Relaxed structures from a DFT study of the etch step (*Si)(*SiH)SiF2 + HF(g) + NH3(g) → (*Si)SiF3 + *SiH2 + NH3(g) (HF breaking the Si-Si chain bond, with NH3 as the proton's relay; once the site has reacted with 1 HF) on Si(110), with one H on each top Si atom

They can include metastable forms, forms that only their symmetry keeps from distorting, and reference structures, such as a clean host or a free molecule. Many lattices were held, and may come from another functional. Learned potentials proposed many of the starting structures, and made any amorphous part.

A slab (3 F, 28 H, 1 N and 60 Si atoms), relaxed in r2SCAN+rVV10 with the first 24 atoms held:
92
Lattice="11.531 0 0 0 10.8715 0 0 0 27.5" pbc="T T F"
H 0 0.874 6
H 3.844 0.874 6
H 7.687 0.874 6
H 1.922 3.203 6
H 5.766 3.203 6
H 9.609 3.203 6
H 0 6.309 6
H 3.844 6.309 6
H 7.687 6.309 6
H 1.922 8.639 6
H 5.766 8.639 6
H 9.609 8.639 6
Si 0 0 7.214
Si 3.844 0 7.214
Si 7.687 0 7.214
Si 1.922 4.077 7.214
Si 5.766 4.077 7.214
Si 9.609 4.077 7.214
Si 0 5.436 7.214
Si 3.844 5.436 7.214
Si 7.687 5.436 7.214
Si 1.922 9.513 7.214
Si 5.766 9.513 7.214
Si 9.609 9.513 7.214
Si 3.849 1.363 9.123
Si 7.686 1.359 9.133
Si 11.517 1.371 9.116
Si 1.922 2.708 9.121
Si 5.765 2.723 9.143
Si 9.6 2.722 9.125
Si 0.004 6.791 9.122
Si 3.849 6.794 9.125
Si 7.687 6.792 9.129
Si 9.613 8.148 9.121
Si 1.923 8.156 9.124
Si 5.77 8.154 9.123
Si 3.854 0.017 11.044
Si 11.51 0.035 11.04
Si 1.927 4.059 11.039
Si 0.006 5.41 11.023
Si 3.84 5.419 11.034
Si 7.683 5.418 11.039
Si 5.776 9.526 11.029
Si 9.611 9.502 11.038
Si 1.904 9.574 11
Si 7.704 -0.001 11.054
Si 5.771 4.062 11.091
Si 9.604 4.065 11.054
Si 0.013 6.79 12.908
Si 3.776 6.886 12.856
Si 5.749 8.141 12.918
Si 9.598 8.085 12.916
Si 1.868 8.228 12.893
Si 7.718 1.309 13.01
Si 0.004 1.394 12.969
Si 3.87 1.354 12.982
Si 1.958 2.726 12.98
Si 5.802 2.694 13.028
Si 9.605 2.736 12.999
Si 7.647 6.746 12.963
Si 0.045 5.461 14.83
Si 9.653 9.417 14.817
Si 1.896 9.547 14.839
Si 5.752 9.467 14.839
Si 11.501 10.863 14.843
Si 1.97 4.126 14.87
Si 9.66 4.14 14.895
Si 7.712 5.465 14.946
Si 3.57 5.831 14.906
Si 7.728 10.716 14.881
Si 3.849 10.839 14.875
Si 6.231 3.642 15.176
H 4.972 5.584 15.346
F 7.21 2.576 15.865
H 3.085 6.823 15.912
H 0.067 6.35 16.032
H 5.722 8.568 16.037
H 9.708 8.558 16.04
H 3.862 0.819 16.101
H 11.454 0.829 16.081
H 1.988 3.316 16.122
H 9.741 3.294 16.118
F 4.919 3.418 16.073
H 7.748 6.445 16.066
H 1.845 8.679 16.052
H 7.807 0.491 16.212
H 4.742 6.764 17.557
F 6.83 4.563 17.699
H 6.29 5.371 17.932
H 6.052 7.452 18.246
N 5.47 6.621 18.253
H 5.02 6.565 19.16

A slab (3 F, 28 H, 1 N and 60 Si atoms), relaxed in r2SCAN+rVV10 with the first 24 atoms held:
92
Lattice="11.531 0 0 0 10.8715 0 0 0 27.5" pbc="T T F"
H 0 0.874 6
H 3.844 0.874 6
H 7.687 0.874 6
H 1.922 3.203 6
H 5.766 3.203 6
H 9.609 3.203 6
H 0 6.309 6
H 3.844 6.309 6
H 7.687 6.309 6
H 1.922 8.639 6
H 5.766 8.639 6
H 9.609 8.639 6
Si 0 0 7.214
Si 3.844 0 7.214
Si 7.687 0 7.214
Si 1.922 4.077 7.214
Si 5.766 4.077 7.214
Si 9.609 4.077 7.214
Si 0 5.436 7.214
Si 3.844 5.436 7.214
Si 7.687 5.436 7.214
Si 1.922 9.513 7.214
Si 5.766 9.513 7.214
Si 9.609 9.513 7.214
Si 3.853 1.361 9.127
Si 7.681 1.359 9.134
Si 11.519 1.37 9.115
Si 1.925 2.705 9.12
Si 9.599 2.719 9.123
Si 0.003 6.797 9.121
Si 3.851 6.793 9.123
Si 7.686 6.791 9.128
Si 1.928 8.157 9.125
Si 5.77 8.155 9.124
Si 9.608 8.152 9.122
Si 5.765 2.727 9.152
Si 11.51 0.023 11.031
Si 1.93 4.057 11.037
Si 9.605 4.064 11.047
Si 0.007 5.405 11.013
Si 3.853 5.405 11.021
Si 7.677 5.41 11.03
Si 5.773 9.531 11.03
Si 9.598 9.514 11.034
Si 1.914 9.575 11.002
Si 3.859 0.031 11.064
Si 7.691 0.021 11.072
Si 5.776 4.039 11.123
Si 3.784 6.877 12.837
Si 0.004 6.786 12.894
Si 5.76 8.134 12.916
Si 9.597 8.09 12.903
Si 1.869 8.209 12.884
Si 0.004 1.374 12.957
Si 3.918 1.394 12.994
Si 7.679 1.367 13.016
Si 1.957 2.697 12.961
Si 9.609 2.722 12.983
Si 7.655 6.741 12.951
Si 5.808 2.809 13.162
Si 1.908 4.084 14.849
Si 0.018 5.457 14.813
Si 3.551 5.727 14.829
Si 9.653 9.423 14.803
Si 1.913 9.526 14.822
Si 5.775 9.507 14.802
Si 11.516 10.845 14.834
Si 9.644 4.125 14.869
Si 7.707 5.449 14.916
Si 3.847 10.84 14.864
Si 7.749 10.754 14.86
H 4.959 5.402 15.238
Si 6.137 3.738 15.529
F 4.681 3.103 15.914
H 3.171 6.711 15.909
F 7.136 2.559 15.988
H 0.055 6.339 16.022
H 7.868 6.448 16.034
H 5.786 8.633 16.03
H 9.692 8.568 16.03
H 1.879 8.654 16.038
H 3.838 0.743 16.137
H 11.478 0.809 16.074
H 1.929 3.303 16.119
H 9.727 3.285 16.1
H 7.824 0.49 16.211
F 6.169 4.443 17.147
H 4.317 6.772 17.285
H 5.813 7.458 17.311
H 5.663 5.763 17.525
N 5.237 6.726 17.743
H 5.15 6.879 18.743

A slab (3 F, 28 H, 1 N and 60 Si atoms), relaxed in r2SCAN+rVV10 with the first 24 atoms held:
92
Lattice="11.531 0 0 0 10.8715 0 0 0 27.5" pbc="T T F"
H 0 0.874 6
H 3.844 0.874 6
H 7.687 0.874 6
H 1.922 3.203 6
H 5.766 3.203 6
H 9.609 3.203 6
H 0 6.309 6
H 3.844 6.309 6
H 7.687 6.309 6
H 1.922 8.639 6
H 5.766 8.639 6
H 9.609 8.639 6
Si 0 0 7.214
Si 3.844 0 7.214
Si 7.687 0 7.214
Si 1.922 4.077 7.214
Si 5.766 4.077 7.214
Si 9.609 4.077 7.214
Si 0 5.436 7.214
Si 3.844 5.436 7.214
Si 7.687 5.436 7.214
Si 1.922 9.513 7.214
Si 5.766 9.513 7.214
Si 9.609 9.513 7.214
Si 3.853 1.362 9.127
Si 7.68 1.359 9.134
Si 11.519 1.37 9.115
Si 1.925 2.707 9.121
Si 9.598 2.717 9.121
Si 0.003 6.796 9.12
Si 3.85 6.791 9.126
Si 7.687 6.792 9.127
Si 1.928 8.155 9.123
Si 5.769 8.154 9.121
Si 9.609 8.152 9.122
Si 5.764 2.729 9.152
Si 11.515 0.022 11.031
Si 1.928 4.06 11.038
Si 9.604 4.062 11.045
Si 0.004 5.405 11.012
Si 3.851 5.409 11.03
Si 7.678 5.41 11.029
Si 5.773 9.53 11.026
Si 9.601 9.514 11.035
Si 1.916 9.571 11
Si 3.858 0.031 11.063
Si 7.693 0.017 11.07
Si 5.774 4.044 11.121
Si 0.002 6.784 12.895
Si 3.78 6.873 12.855
Si 5.757 8.127 12.906
Si 9.595 8.09 12.905
Si 1.866 8.206 12.882
Si 0.012 1.374 12.958
Si 3.911 1.399 12.989
Si 7.681 1.363 13.012
Si 1.957 2.711 12.968
Si 9.613 2.715 12.977
Si 7.657 6.739 12.952
Si 5.809 2.804 13.15
Si 0.021 5.456 14.816
Si 9.648 9.425 14.804
Si 1.909 9.518 14.82
Si 5.764 9.518 14.775
Si 11.516 10.843 14.836
Si 1.923 4.1 14.862
Si 9.655 4.113 14.862
Si 7.716 5.427 14.905
Si 3.587 5.725 14.856
Si 3.834 10.844 14.853
Si 7.744 10.756 14.861
H 5.012 5.327 15.129
Si 6.109 3.732 15.5
F 4.668 3.057 15.881
F 7.121 2.571 15.987
H 0.023 6.341 16.024
H 7.892 6.425 16.026
H 3.34 6.68 15.987
H 1.885 8.643 16.033
H 5.744 8.644 16.004
H 9.683 8.574 16.035
H 3.834 0.733 16.134
H 11.479 0.805 16.077
H 1.93 3.303 16.122
H 9.729 3.273 16.094
H 7.806 0.494 16.212
H 5.745 7.481 16.989
F 6.092 4.451 17.116
H 5.871 5.828 17.487
N 5.708 6.845 17.809
H 4.793 6.936 18.244
H 6.435 7.121 18.463

A slab (3 F, 28 H, 1 N and 60 Si atoms), relaxed in r2SCAN+rVV10 with the first 24 atoms held:
92
Lattice="11.531 0 0 0 10.8715 0 0 0 27.5" pbc="T T F"
H 0 0.874 6
H 3.844 0.874 6
H 7.687 0.874 6
H 1.922 3.203 6
H 5.766 3.203 6
H 9.609 3.203 6
H 0 6.309 6
H 3.844 6.309 6
H 7.687 6.309 6
H 1.922 8.639 6
H 5.766 8.639 6
H 9.609 8.639 6
Si 0 0 7.214
Si 3.844 0 7.214
Si 7.687 0 7.214
Si 1.922 4.077 7.214
Si 5.766 4.077 7.214
Si 9.609 4.077 7.214
Si 0 5.436 7.214
Si 3.844 5.436 7.214
Si 7.687 5.436 7.214
Si 1.922 9.513 7.214
Si 5.766 9.513 7.214
Si 9.609 9.513 7.214
Si 3.855 1.368 9.125
Si 7.679 1.365 9.129
Si 11.521 1.386 9.102
Si 1.929 2.711 9.113
Si 9.593 2.72 9.117
Si -0.001 6.789 9.116
Si 3.859 6.788 9.121
Si 7.678 6.776 9.143
Si 1.924 8.145 9.111
Si 9.605 8.143 9.12
Si 5.773 8.154 9.125
Si 5.766 2.739 9.192
Si 3.854 0.001 11.03
Si 7.703 0.004 11.04
Si 11.517 0.053 11.015
Si 1.935 4.062 11.025
Si 9.592 4.054 11.045
Si 3.844 5.43 11.04
Si 11.525 5.387 10.999
Si 5.781 9.526 11.033
Si 9.627 9.53 11.012
Si 1.897 9.575 10.968
Si 7.684 5.422 11.081
Si 5.765 4.062 11.2
Si 3.775 6.928 12.829
Si 1.836 8.188 12.816
Si 0.001 1.4 12.949
Si 11.527 6.768 12.866
Si 9.63 8.136 12.887
Si 5.766 8.168 12.937
Si 3.814 1.278 13.004
Si 7.734 1.283 13.018
Si 1.949 2.717 12.951
Si 9.597 2.747 13.001
Si 7.695 6.811 12.962
Si 5.775 2.588 13.145
H 5.074 4.938 14.41
Si 3.793 5.616 14.711
Si 1.998 4.132 14.816
Si 0.087 5.466 14.799
Si 1.829 9.414 14.774
Si 9.692 9.452 14.809
Si 0.006 10.869 14.816
Si 9.696 4.161 14.89
Si 5.743 9.466 14.888
Si 3.738 10.71 14.872
Si 7.746 10.709 14.888
Si 8.047 5.824 15.071
Si 5.896 2.866 15.524
H 6.741 5.465 15.66
H 8.587 6.957 15.853
H 0.095 6.357 15.999
H 3.937 6.391 15.972
H 1.77 8.502 15.956
H 9.829 8.638 16.049
H 3.468 0.637 16.097
H 7.905 0.638 16.13
H 0.018 0.822 16.063
F 5.596 1.432 16.145
F 7.363 3.104 16.085
H 2.038 3.319 16.068
H 9.848 3.284 16.082
H 5.751 8.535 16.058
F 4.968 3.761 16.461
N 8.476 5.048 18
H 8.837 4.114 18.157
H 7.484 5.014 18.21
H 8.906 5.659 18.687

A slab (3 F, 28 H, 1 N and 60 Si atoms), relaxed in r2SCAN+rVV10 with the first 24 atoms held:
92
Lattice="11.531 0 0 0 10.8715 0 0 0 27.5" pbc="T T F"
H 0 0.874 6
H 3.844 0.874 6
H 7.687 0.874 6
H 1.922 3.203 6
H 5.766 3.203 6
H 9.609 3.203 6
H 0 6.309 6
H 3.844 6.309 6
H 7.687 6.309 6
H 1.922 8.639 6
H 5.766 8.639 6
H 9.609 8.639 6
Si 0 0 7.214
Si 3.844 0 7.214
Si 7.687 0 7.214
Si 1.922 4.077 7.214
Si 5.766 4.077 7.214
Si 9.609 4.077 7.214
Si 0 5.436 7.214
Si 3.844 5.436 7.214
Si 7.687 5.436 7.214
Si 1.922 9.513 7.214
Si 5.766 9.513 7.214
Si 9.609 9.513 7.214
Si 3.852 1.364 9.123
Si 7.685 1.361 9.133
Si 11.516 1.374 9.113
Si 1.923 2.708 9.119
Si 9.599 2.724 9.122
Si 0.004 6.791 9.121
Si 3.852 6.793 9.12
Si 7.686 6.786 9.136
Si 9.612 8.144 9.119
Si 1.925 8.153 9.122
Si 5.772 8.154 9.125
Si 5.765 2.729 9.154
Si 3.857 0.011 11.041
Si 11.508 0.031 11.03
Si 1.928 4.061 11.034
Si 9.609 4.063 11.05
Si 0.007 5.412 11.023
Si 3.838 5.43 11.034
Si 5.783 9.524 11.034
Si 9.614 9.498 11.034
Si 1.901 9.577 10.991
Si 5.768 4.062 11.117
Si 7.685 5.416 11.055
Si 7.71 10.87 11.051
Si 3.757 6.934 12.83
Si 0.012 6.781 12.918
Si 9.605 8.091 12.92
Si 1.849 8.245 12.889
Si 5.756 8.151 12.934
Si 3.858 1.342 12.983
Si 7.738 1.304 13.01
Si 0.004 1.368 12.97
Si 1.943 2.713 12.962
Si 5.808 2.656 13.043
Si 9.621 2.737 12.993
Si 7.658 6.753 12.978
H 5.016 4.979 14.359
Si 3.711 5.636 14.727
Si 1.958 4.112 14.845
Si 9.662 9.409 14.834
Si 9.69 4.128 14.9
Si 0.057 5.471 14.859
Si 1.918 9.523 14.856
Si 5.768 9.472 14.863
Si 7.746 10.723 14.881
Si 3.858 10.834 14.88
Si 11.519 10.841 14.859
Si 7.757 5.459 14.952
Si 6.18 3.722 15.136
F 7.116 2.636 15.924
H 0.086 6.367 16.049
H 3.951 6.378 15.992
H 9.704 8.536 16.046
H 1.906 8.592 16.025
H 3.865 0.837 16.092
H 11.468 0.824 16.086
H 9.765 3.202 16.061
H 2.044 3.303 16.095
H 7.735 6.374 16.127
H 5.741 8.577 16.059
H 7.833 0.54 16.193
F 5.027 3.715 16.275
H 7.916 2.8 17.8
F 9.649 5.262 17.86
H 9.204 4.433 18.172
N 8.484 3.116 18.582
H 9.146 2.376 18.79
H 7.876 3.214 19.388

A slab (3 F, 28 H, 1 N and 60 Si atoms), relaxed in r2SCAN+rVV10 with the first 24 atoms held:
92
Lattice="11.531 0 0 0 10.8715 0 0 0 27.5" pbc="T T F"
H 0 0.874 6
H 3.844 0.874 6
H 7.687 0.874 6
H 1.922 3.203 6
H 5.766 3.203 6
H 9.609 3.203 6
H 0 6.309 6
H 3.844 6.309 6
H 7.687 6.309 6
H 1.922 8.639 6
H 5.766 8.639 6
H 9.609 8.639 6
Si 0 0 7.214
Si 3.844 0 7.214
Si 7.687 0 7.214
Si 1.922 4.077 7.214
Si 5.766 4.077 7.214
Si 9.609 4.077 7.214
Si 0 5.436 7.214
Si 3.844 5.436 7.214
Si 7.687 5.436 7.214
Si 1.922 9.513 7.214
Si 5.766 9.513 7.214
Si 9.609 9.513 7.214
Si 3.852 1.364 9.123
Si 7.684 1.361 9.133
Si 11.515 1.374 9.113
Si 1.923 2.707 9.119
Si 9.599 2.724 9.124
Si 0.004 6.791 9.121
Si 3.851 6.793 9.121
Si 7.686 6.786 9.133
Si 9.611 8.145 9.119
Si 1.924 8.155 9.123
Si 5.772 8.154 9.124
Si 5.764 2.729 9.153
Si 3.861 0.016 11.044
Si 11.506 0.032 11.031
Si 1.929 4.059 11.034
Si 0.007 5.408 11.02
Si 3.838 5.429 11.035
Si 7.683 5.414 11.048
Si 5.782 9.523 11.035
Si 9.611 9.499 11.033
Si 1.903 9.583 10.99
Si 7.707 0 11.053
Si 5.767 4.062 11.114
Si 9.606 4.061 11.056
Si 3.753 6.926 12.836
Si 0.012 6.792 12.903
Si 5.755 8.141 12.927
Si 9.595 8.082 12.91
Si 1.853 8.248 12.886
Si 3.869 1.35 12.987
Si 7.727 1.307 13.013
Si 0.005 1.37 12.971
Si 1.947 2.71 12.962
Si 9.616 2.732 13.003
Si 7.652 6.736 12.976
Si 5.81 2.682 13.056
H 5.031 5.015 14.419
Si 3.709 5.643 14.746
Si 1.961 4.11 14.844
Si 0.063 5.472 14.831
Si 9.662 9.402 14.82
Si 9.681 4.147 14.894
Si 1.919 9.525 14.853
Si 5.761 9.457 14.858
Si 7.739 10.703 14.868
Si 3.862 10.833 14.879
Si 11.516 10.839 14.855
Si 7.749 5.478 14.977
Si 6.208 3.711 15.178
F 7.148 2.578 15.862
H 0.087 6.36 16.033
H 3.895 6.403 16.01
H 9.707 8.542 16.041
H 1.905 8.595 16.023
H 3.87 0.827 16.097
H 11.453 0.816 16.086
H 2.007 3.306 16.099
H 9.779 3.279 16.103
H 7.769 6.472 16.08
H 5.734 8.565 16.056
H 7.829 0.483 16.199
F 5.025 3.647 16.271
H 8.288 1.772 17.696
F 7.575 4.601 17.812
H 7.944 3.729 18.123
N 8.512 2.354 18.498
H 9.519 2.343 18.613
H 8.101 1.926 19.32

A slab (3 F, 28 H, 1 N and 60 Si atoms), relaxed in r2SCAN+rVV10 with the first 24 atoms held:
92
Lattice="11.531 0 0 0 10.8715 0 0 0 27.5" pbc="T T F"
H 0 0.874 6
H 3.844 0.874 6
H 7.687 0.874 6
H 1.922 3.203 6
H 5.766 3.203 6
H 9.609 3.203 6
H 0 6.309 6
H 3.844 6.309 6
H 7.687 6.309 6
H 1.922 8.639 6
H 5.766 8.639 6
H 9.609 8.639 6
Si 0 0 7.214
Si 3.844 0 7.214
Si 7.687 0 7.214
Si 1.922 4.077 7.214
Si 5.766 4.077 7.214
Si 9.609 4.077 7.214
Si 0 5.436 7.214
Si 3.844 5.436 7.214
Si 7.687 5.436 7.214
Si 1.922 9.513 7.214
Si 5.766 9.513 7.214
Si 9.609 9.513 7.214
Si 3.852 1.364 9.123
Si 7.685 1.361 9.134
Si 11.515 1.375 9.113
Si 1.923 2.708 9.118
Si 9.599 2.725 9.125
Si 0.004 6.79 9.122
Si 3.851 6.794 9.12
Si 7.687 6.786 9.132
Si 9.611 8.144 9.119
Si 1.924 8.154 9.123
Si 5.772 8.154 9.125
Si 5.765 2.728 9.153
Si 3.86 0.014 11.042
Si 11.506 0.033 11.031
Si 1.928 4.06 11.034
Si 0.007 5.409 11.023
Si 3.839 5.429 11.032
Si 7.686 5.413 11.046
Si 5.784 9.526 11.033
Si 9.612 9.499 11.033
Si 1.901 9.582 10.99
Si 7.71 0.002 11.055
Si 5.768 4.062 11.115
Si 9.608 4.059 11.06
Si 3.755 6.937 12.823
Si 0.011 6.788 12.91
Si 5.759 8.147 12.928
Si 9.599 8.09 12.915
Si 1.848 8.249 12.886
Si 3.865 1.345 12.986
Si 7.732 1.302 13.02
Si 0.003 1.366 12.974
Si 1.944 2.706 12.96
Si 9.617 2.735 13.011
Si 7.656 6.744 12.968
Si 5.81 2.67 13.051
H 5.031 5.008 14.395
Si 3.709 5.64 14.717
Si 1.962 4.109 14.839
Si 0.061 5.466 14.841
Si 9.659 9.407 14.829
Si 9.689 4.128 14.92
Si 1.917 9.524 14.853
Si 5.769 9.468 14.857
Si 7.744 10.721 14.895
Si 3.86 10.831 14.879
Si 11.517 10.84 14.863
Si 7.766 5.473 14.954
Si 6.224 3.708 15.16
F 7.142 2.597 15.882
H 0.096 6.355 16.042
H 3.906 6.394 15.987
H 9.709 8.534 16.04
H 1.909 8.592 16.021
H 3.869 0.83 16.094
H 11.464 0.821 16.089
H 2.041 3.31 16.097
H 9.762 3.261 16.124
H 7.749 6.458 16.07
H 5.729 8.568 16.053
H 7.831 0.522 16.212
F 5.056 3.716 16.294
F 8.102 4.612 17.922
H 5.165 5.108 18.002
H 5.772 6.628 18.028
H 7.254 5.057 18.165
N 5.859 5.705 18.441
H 5.629 5.786 19.425

A slab (3 F, 28 H, 1 N and 60 Si atoms), relaxed in r2SCAN+rVV10 with the first 24 atoms held:
92
Lattice="11.531 0 0 0 10.8715 0 0 0 27.5" pbc="T T F"
H 0 0.874 6
H 3.844 0.874 6
H 7.687 0.874 6
H 1.922 3.203 6
H 5.766 3.203 6
H 9.609 3.203 6
H 0 6.309 6
H 3.844 6.309 6
H 7.687 6.309 6
H 1.922 8.639 6
H 5.766 8.639 6
H 9.609 8.639 6
Si 0 0 7.214
Si 3.844 0 7.214
Si 7.687 0 7.214
Si 1.922 4.077 7.214
Si 5.766 4.077 7.214
Si 9.609 4.077 7.214
Si 0 5.436 7.214
Si 3.844 5.436 7.214
Si 7.687 5.436 7.214
Si 1.922 9.513 7.214
Si 5.766 9.513 7.214
Si 9.609 9.513 7.214
Si 3.851 1.365 9.123
Si 7.685 1.362 9.133
Si 11.515 1.375 9.113
Si 1.922 2.708 9.119
Si 9.599 2.725 9.124
Si 0.003 6.79 9.122
Si 3.851 6.793 9.12
Si 7.686 6.786 9.134
Si 9.611 8.144 9.119
Si 1.923 8.153 9.122
Si 5.772 8.154 9.125
Si 5.764 2.729 9.153
Si 3.856 0.011 11.039
Si 11.507 0.033 11.03
Si 1.926 4.061 11.034
Si 0.006 5.412 11.023
Si 3.837 5.43 11.032
Si 5.783 9.527 11.034
Si 9.614 9.499 11.033
Si 1.899 9.578 10.991
Si 7.711 0.001 11.053
Si 5.767 4.063 11.115
Si 9.608 4.061 11.056
Si 7.685 5.415 11.052
Si 3.755 6.935 12.826
Si 0.012 6.78 12.917
Si 9.607 8.094 12.918
Si 1.847 8.245 12.889
Si 5.754 8.153 12.931
Si 3.854 1.34 12.982
Si 7.737 1.305 13.015
Si 0.001 1.367 12.973
Si 1.94 2.711 12.962
Si 5.803 2.653 13.039
Si 9.62 2.741 13.006
Si 7.659 6.76 12.968
H 5.02 4.983 14.357
Si 3.711 5.635 14.721
Si 1.959 4.11 14.846
Si 9.661 9.408 14.835
Si 9.694 4.134 14.918
Si 0.064 5.475 14.863
Si 7.761 5.463 14.935
Si 1.915 9.521 14.856
Si 5.767 9.473 14.861
Si 7.745 10.722 14.886
Si 3.856 10.832 14.878
Si 11.517 10.842 14.863
Si 6.192 3.724 15.124
F 7.123 2.624 15.894
H 0.108 6.378 16.047
H 3.946 6.386 15.981
H 9.704 8.529 16.043
H 1.904 8.591 16.026
H 3.864 0.836 16.09
H 11.468 0.826 16.088
H 9.749 3.224 16.093
H 2.045 3.306 16.098
H 7.708 6.38 16.109
H 5.735 8.579 16.059
H 7.833 0.534 16.199
F 5.075 3.76 16.304
F 9.697 5.393 17.802
H 7.656 3.134 17.915
H 8.921 4.848 18.083
H 6.81 4.432 18.412
N 7.705 3.96 18.505
H 7.786 3.654 19.468

A slab (3 F, 25 H and 60 Si atoms), relaxed in r2SCAN+rVV10 with the first 24 atoms held:
88
Lattice="11.531 0 0 0 10.8715 0 0 0 27.5" pbc="T T F"
H 0 0.874 6
H 3.844 0.874 6
H 7.687 0.874 6
H 1.922 3.203 6
H 5.766 3.203 6
H 9.609 3.203 6
H 0 6.309 6
H 3.844 6.309 6
H 7.687 6.309 6
H 1.922 8.639 6
H 5.766 8.639 6
H 9.609 8.639 6
Si 0 0 7.214
Si 3.844 0 7.214
Si 7.687 0 7.214
Si 1.922 4.077 7.214
Si 5.766 4.077 7.214
Si 9.609 4.077 7.214
Si 0 5.436 7.214
Si 3.844 5.436 7.214
Si 7.687 5.436 7.214
Si 1.922 9.513 7.214
Si 5.766 9.513 7.214
Si 9.609 9.513 7.214
Si 3.856 1.369 9.125
Si 7.677 1.367 9.127
Si 11.521 1.389 9.101
Si 1.93 2.713 9.113
Si 9.591 2.721 9.119
Si 0 6.788 9.116
Si 3.859 6.784 9.123
Si 7.677 6.776 9.143
Si 1.926 8.144 9.112
Si 9.606 8.14 9.116
Si 5.771 8.153 9.125
Si 5.765 2.741 9.195
Si 3.852 0.007 11.032
Si 7.7 0.002 11.034
Si 11.52 0.054 11.011
Si 1.935 4.06 11.029
Si 3.845 5.429 11.046
Si 11.526 5.385 10.998
Si 5.776 9.528 11.029
Si 9.628 9.536 10.999
Si 1.898 9.575 10.969
Si 9.593 4.051 11.051
Si 7.683 5.419 11.082
Si 5.764 4.057 11.213
Si 3.772 6.924 12.838
Si 1.838 8.19 12.819
Si 7.698 6.845 12.939
Si 11.528 6.771 12.859
Si 5.755 8.178 12.938
Si 9.641 8.15 12.875
Si 3.815 1.281 13.011
Si 7.729 1.271 13.014
Si 0.004 1.385 12.954
Si 1.944 2.716 12.958
Si 9.596 2.725 12.998
Si 5.781 2.585 13.168
H 5.032 4.885 14.373
Si 3.782 5.6 14.714
Si 1.974 4.134 14.823
Si 0.064 5.467 14.791
Si 1.833 9.408 14.781
Si 9.69 9.443 14.809
Si 0.007 10.858 14.827
Si 9.679 4.15 14.872
Si 5.742 9.469 14.894
Si 3.736 10.713 14.877
Si 7.749 10.705 14.889
Si 8.01 5.798 15.006
Si 5.889 2.847 15.559
H 6.701 5.4 15.568
H 8.53 6.832 15.939
H 0.057 6.357 15.99
H 3.974 6.358 15.977
H 1.782 8.488 15.957
H 9.811 8.594 16.027
H 3.468 0.646 16.097
H 7.917 0.649 16.119
H 0.019 0.816 16.069
H 2.004 3.322 16.075
H 9.798 3.335 16.111
H 5.748 8.53 16.056
F 5.613 1.404 16.17
F 7.331 3.127 16.159
F 4.897 3.721 16.442

A slab (3 F, 25 H and 60 Si atoms), relaxed in r2SCAN+rVV10 with the first 24 atoms held:
88
Lattice="11.531 0 0 0 10.8715 0 0 0 27.5" pbc="T T F"
H 0 0.874 6
H 3.844 0.874 6
H 7.687 0.874 6
H 1.922 3.203 6
H 5.766 3.203 6
H 9.609 3.203 6
H 0 6.309 6
H 3.844 6.309 6
H 7.687 6.309 6
H 1.922 8.639 6
H 5.766 8.639 6
H 9.609 8.639 6
Si 0 0 7.214
Si 3.844 0 7.214
Si 7.687 0 7.214
Si 1.922 4.077 7.214
Si 5.766 4.077 7.214
Si 9.609 4.077 7.214
Si 0 5.436 7.214
Si 3.844 5.436 7.214
Si 7.687 5.436 7.214
Si 1.922 9.513 7.214
Si 5.766 9.513 7.214
Si 9.609 9.513 7.214
Si 3.856 1.369 9.124
Si 7.678 1.367 9.126
Si 11.523 1.389 9.101
Si 1.931 2.713 9.112
Si 9.593 2.721 9.12
Si 0 6.788 9.116
Si 3.859 6.785 9.123
Si 7.677 6.776 9.144
Si 1.925 8.144 9.112
Si 9.605 8.141 9.118
Si 5.771 8.153 9.124
Si 5.767 2.741 9.196
Si 3.851 0.006 11.031
Si 7.699 0.003 11.032
Si 11.52 0.054 11.012
Si 1.936 4.06 11.027
Si 3.846 5.429 11.046
Si 11.527 5.386 10.998
Si 5.776 9.528 11.028
Si 9.628 9.537 11.001
Si 1.897 9.574 10.969
Si 9.594 4.052 11.051
Si 7.684 5.42 11.083
Si 5.766 4.057 11.213
Si 3.775 6.923 12.838
Si 1.839 8.189 12.821
Si 7.699 6.846 12.939
Si 11.527 6.772 12.861
Si 5.757 8.18 12.939
Si 9.641 8.153 12.877
Si 3.817 1.28 13.008
Si 7.732 1.272 13.011
Si 0.005 1.387 12.954
Si 1.947 2.715 12.954
Si 9.597 2.727 12.997
Si 5.784 2.582 13.168
H 5.039 4.89 14.393
Si 3.78 5.601 14.717
Si 1.972 4.134 14.818
Si 0.062 5.464 14.789
Si 1.832 9.412 14.781
Si 9.69 9.446 14.811
Si 0.006 10.861 14.826
Si 9.674 4.15 14.873
Si 5.747 9.473 14.894
Si 3.739 10.714 14.875
Si 7.753 10.712 14.887
Si 8.013 5.807 15.009
Si 5.876 2.841 15.561
H 6.705 5.424 15.583
H 8.551 6.845 15.928
H 0.066 6.352 15.991
H 3.959 6.36 15.982
H 1.775 8.494 15.958
H 9.81 8.602 16.032
H 3.471 0.652 16.093
H 7.927 0.663 16.112
H 0.016 0.819 16.068
H 1.996 3.319 16.067
H 9.79 3.333 16.111
H 5.75 8.535 16.058
F 5.633 1.391 16.171
F 7.303 3.161 16.176
F 4.849 3.686 16.432
